Relaxed crystal structures

AgMg2GaS4 (I-42m), relaxed in r2SCAN+rVV10:
{"group": "I-42m", "cell": {"a": 5.719, "c": 10.699}, "sites": [["Ag", "2a", 0, 0, 0], ["Mg", "4d", 0, 0.5, 0.25], ["Ga", "2b", 0, 0, 0.5], ["S", "8i", 0.2291, 0.2291, 0.3763]]}

Mg2ZnS3 (Cc), relaxed in r2SCAN+rVV10:
{"group": "Cc", "cell": {"a": 6.8, "b": 11.801, "c": 6.791, "beta": 109.31}, "sites": [["Mg", "4a", 0, 0.0836, 0], ["Mg", "4a", 0.001, 0.253, 0.5003], ["Zn", "4a", 0.0016, 0.4188, 0.0013], ["S", "4a", 0.3661, 0.4156, 0.1201], ["S", "4a", 0.3795, 0.2439, 0.621], ["S", "4a", 0.3816, 0.0776, 0.1345]]}

Mg2ZnS3 (Cmc21), relaxed in r2SCAN+rVV10:
{"group": "Cmc2_1", "cell": {"a": 11.834, "b": 6.829, "c": 6.368}, "sites": [["Mg", "8b", 0.1651, 0.3314, 0], ["Zn", "4a", 0, 0.1631, 0.5017], ["S", "8b", 0.1612, 0.328, 0.384], ["S", "4a", 0, 0.1552, 0.8692]]}

CuMg2InS4 (I-42m), relaxed in r2SCAN+rVV10:
{"group": "I-42m", "cell": {"a": 5.588, "c": 11.125}, "sites": [["Cu", "2a", 0, 0, 0], ["Mg", "4d", 0, 0.5, 0.25], ["In", "2b", 0, 0, 0.5], ["S", "8i", 0.238, 0.238, 0.1223]]}

CuMg2InS4 (Pmn21), relaxed in r2SCAN+rVV10:
{"group": "Pmn2_1", "cell": {"a": 7.912, "b": 6.82, "c": 6.448}, "sites": [["Cu", "2a", 0, 0.169, 0], ["In", "2a", 0, 0.835, 0.4974], ["Mg", "4b", 0.2506, 0.3308, 0.4968], ["S", "2a", 0, 0.1714, 0.3572], ["S", "2a", 0, 0.847, 0.8816], ["S", "4b", 0.2385, 0.3295, 0.8762]]}

MgZn2S3 (Cmc21), relaxed in r2SCAN+rVV10:
{"group": "Cmc2_1", "cell": {"a": 11.603, "b": 6.699, "c": 6.297}, "sites": [["Mg", "4a", 0, 0.1704, 0], ["Zn", "8b", 0.1686, 0.335, 0.4982], ["S", "4a", 0, 0.178, 0.6124], ["S", "8b", 0.1727, 0.3395, 0.1276]]}

Na3Mg2SbS6 (C2/m), relaxed in r2SCAN+rVV10:
{"group": "C2/m", "cell": {"a": 6.476, "b": 11.216, "c": 6.894, "beta": 108.27}, "sites": [["Na", "2a", 0, 0, 0], ["Na", "4g", 0, 0.3338, 0], ["Mg", "4h", 0, 0.1667, 0.5], ["Sb", "2d", 0, 0.5, 0.5], ["S", "4i", 0.2497, 0, 0.7146], ["S", "8j", 0.2331, 0.3388, 0.7168]]}
